Relaxed structures: Li on BeTe(110)

The contact is strained to fit the semiconductor's face, in one or more orientations, and the learned potential PET-MAD chose the terminations. DFT then relaxed each cell, with the semiconductor's middle held.

A periodic cell with two interfaces (Be21Li37Te28), relaxed in r2SCAN:
86
Lattice="0 5.6602 0 -8.0047 0 0 0.6721 -0.5895 42.9747" pbc="T T T"
Be -6.003 2.83 0
Be -2.001 2.83 0
Te -4.002 4.245 0
Te 0 4.245 0
Be -4.002 0 2.001
Be 0 0 2.001
Te -6.004 1.415 2.001
Te -2.001 1.415 2.001
Be -6.003 2.83 4.002
Be -2.001 2.83 4.002
Te -4.002 4.245 4.002
Te 0 4.245 4.002
Be -4.002 0 6.003
Be 0 0 6.003
Te -6.003 1.415 6.003
Te -2.001 1.415 6.003
Be -5.946 2.864 7.993
Be -2.075 2.853 8.04
Te -0.007 4.209 7.996
Te -3.997 4.368 8.062
Li 0.007 1.163 8.458
Be -3.975 0.377 10.116
Te -5.998 1.648 10.14
Te -1.948 1.651 10.175
Li -6.081 4.422 10.278
Li -1.763 4.468 10.664
Te -4.081 4.802 12.239
Li -3.449 2.049 12.581
Li -6.457 0.628 12.763
Li -5.689 3.829 14.485
Te 0.075 5.297 14.734
Li -2.69 5.103 14.822
Te -3.668 2.219 15.311
Li -0.806 2.354 15.822
Li -5.891 0.887 16.493
Li -4.831 3.465 17.743
Li 0.021 4.922 17.661
Li -2.835 1.112 17.797
Li 0.268 2.13 19.024
Li -5.217 0.314 19.384
Li -2.417 3.993 19.606
Li -2.402 1.157 20.535
Li -5.095 3.089 20.636
Li 0.198 5.001 20.599
Li 0.193 2.23 21.959
Li -5.147 0.177 22.128
Li -2.483 4.105 22.654
Li -2.525 1.305 23.215
Li 0.246 5.13 23.435
Li -5.233 2.866 23.504
Li -4.866 -0.014 24.921
Li -0.03 2.347 24.859
Li -1.896 -0.087 25.742
Li -2.985 2.818 25.793
Te -0.66 1.702 27.477
Te -4.151 4.845 27.499
Li -7.015 5.221 27.652
Li -5.995 2.604 28.069
Li -2.98 1.227 29.094
Li -1.763 3.624 29.196
Li -4.454 4.275 30.101
Te -7.184 4.067 30.28
Li -7.353 1.2 30.912
Be -3.265 2.709 31.49
Li -0.974 3.946 32.281
Li -5.731 3.895 32.576
Te -1.538 1.092 32.741
Be -3.356 4.868 32.703
Te -5.129 1.079 32.76
Li -7.338 0.627 34.272
Be -1.441 2.236 34.944
Te -7.346 3.617 34.942
Be -5.217 2.23 34.955
Te -3.33 3.753 34.985
Te -5.331 0.826 36.971
Te -1.329 0.826 36.971
Be -7.333 5.071 36.971
Be -3.33 5.071 36.971
Be -5.331 2.241 38.972
Be -1.329 2.241 38.972
Te -7.333 3.656 38.972
Te -3.33 3.656 38.972
Te -5.331 0.826 40.974
Te -1.329 0.826 40.974
Be -7.333 5.071 40.974
Be -3.33 5.071 40.974

A periodic cell with two interfaces (Be34Li46Te43), relaxed in r2SCAN:
123
Lattice="4.0024 5.6602 0 -8.0047 5.6602 0 2.4197 -0.3481 40.1626" pbc="T T T"
Be -2.001 2.83 0
Be 2.001 2.83 0
Te -4.002 4.245 0
Te 0 4.245 0
Be -2.001 8.49 0
Te -4.002 9.905 0
Be -4.002 5.66 2.001
Be 0 5.66 2.001
Be 4.002 5.66 2.001
Te -6.003 7.075 2.001
Te -2.001 7.075 2.001
Te 2.001 7.075 2.001
Be -2.001 2.83 4.002
Be 2.001 2.83 4.002
Te -4.002 4.245 4.002
Te 0 4.245 4.002
Be -2.001 8.49 4.002
Te -4.002 9.905 4.002
Be -4.002 5.66 6.003
Be 0 5.66 6.003
Be 4.002 5.66 6.003
Te -6.003 7.075 6.003
Te -2.001 7.075 6.003
Te 2.001 7.075 6.003
Be -2.04 2.926 7.963
Te -4.054 4.226 7.974
Te 0.005 4.282 7.971
Te -3.969 9.902 7.998
Be 2.057 2.971 8.073
Be -1.529 7.856 8.295
Li 0.223 1.155 8.539
Be -0.031 6.316 9.258
Li -3.607 6.524 9.443
Be -2.655 8.997 9.943
Te 2.075 7.204 10.002
Be -1.469 7.426 10.21
Te 2.035 1.985 10.383
Li -3.642 3.696 10.658
Li 3.031 4.6 10.867
Li -6.102 5.322 11.897
Be -1.742 8.629 11.925
Te -2.072 5.86 11.951
Li -0.216 1.983 12.118
Li 0.361 7.081 12.117
Li -4.058 7.769 12.315
Te 2.361 5.62 13.56
Li -4.173 4.246 13.708
Li -2.857 9.582 14.36
Li -0.519 5.605 14.468
Te -5.337 6.63 14.507
Li 1.588 7.693 15.046
Li 2.027 3.57 15.445
Li 0.159 0.922 15.561
Te -0.825 7.946 16.096
Te -0.613 3.513 16.313
Li -3.529 7.312 16.549
Li -5.286 5.006 16.739
Te 4.04 4.367 17.253
Li -2.96 3.31 17.874
Li -1.103 5.788 17.891
Li 2.12 5.789 18.442
Li -1.925 8.62 18.784
Li -0.164 3.058 18.991
Li 1.235 0.11 19.421
Li 3.234 2.8 19.441
Li -3.75 5.723 19.461
Li 0.167 7.204 20.331
Li 1.326 4.53 21.057
Li 2.871 7.054 21.332
Li -1.537 4.48 21.435
Li -4.629 4.12 21.767
Li -2.716 7.308 21.763
Li 4.472 4.476 21.972
Li 1.938 1.749 22.134
Li 0.031 6.646 23.294
Li 2.127 4.504 23.846
Te -2.452 5.504 23.976
Li -0.64 2.929 24.202
Li -5.177 5.428 24.491
Li -3.359 8.234 24.645
Li 4.283 5.732 25.395
Te 1.953 2.294 25.495
Te 1.646 6.685 25.529
Li -3.191 3.661 25.912
Li -1.117 6.552 26.316
Te -1.872 9.489 26.791
Li 1.351 4.469 27.176
Li 2.294 0.766 27.808
Te -1.428 4.284 27.97
Li 2.424 7.17 28.098
Li 3.907 3.559 28.46
Li -0.002 9.227 28.85
Li 0.612 3.645 29.667
Be 2.431 5.211 29.945
Te 0.423 0.991 30.131
Be -1.585 5.445 30.087
Te -3.628 6.817 30.056
Te 0.454 6.801 30.159
Be -5.556 5.505 30.52
Te -1.574 3.937 32.115
Te 2.407 3.918 32.133
Be 0.426 2.471 32.186
Be -3.638 8.13 32.153
Be 0.473 8.122 32.173
Te -1.575 9.499 32.19
Te 0.419 1.067 34.159
Be -5.585 5.312 34.159
Be -1.583 5.312 34.159
Be 2.42 5.312 34.159
Te -3.584 6.727 34.159
Te 0.419 6.727 34.159
Be 0.419 2.482 36.16
Te -1.583 3.897 36.16
Te 2.42 3.897 36.16
Be -3.584 8.142 36.16
Be 0.419 8.142 36.16
Te -1.583 9.557 36.16
Te 0.419 1.067 38.161
Be -5.585 5.312 38.161
Be -1.583 5.312 38.161
Be 2.42 5.312 38.161
Te -3.584 6.727 38.161
Te 0.419 6.727 38.161
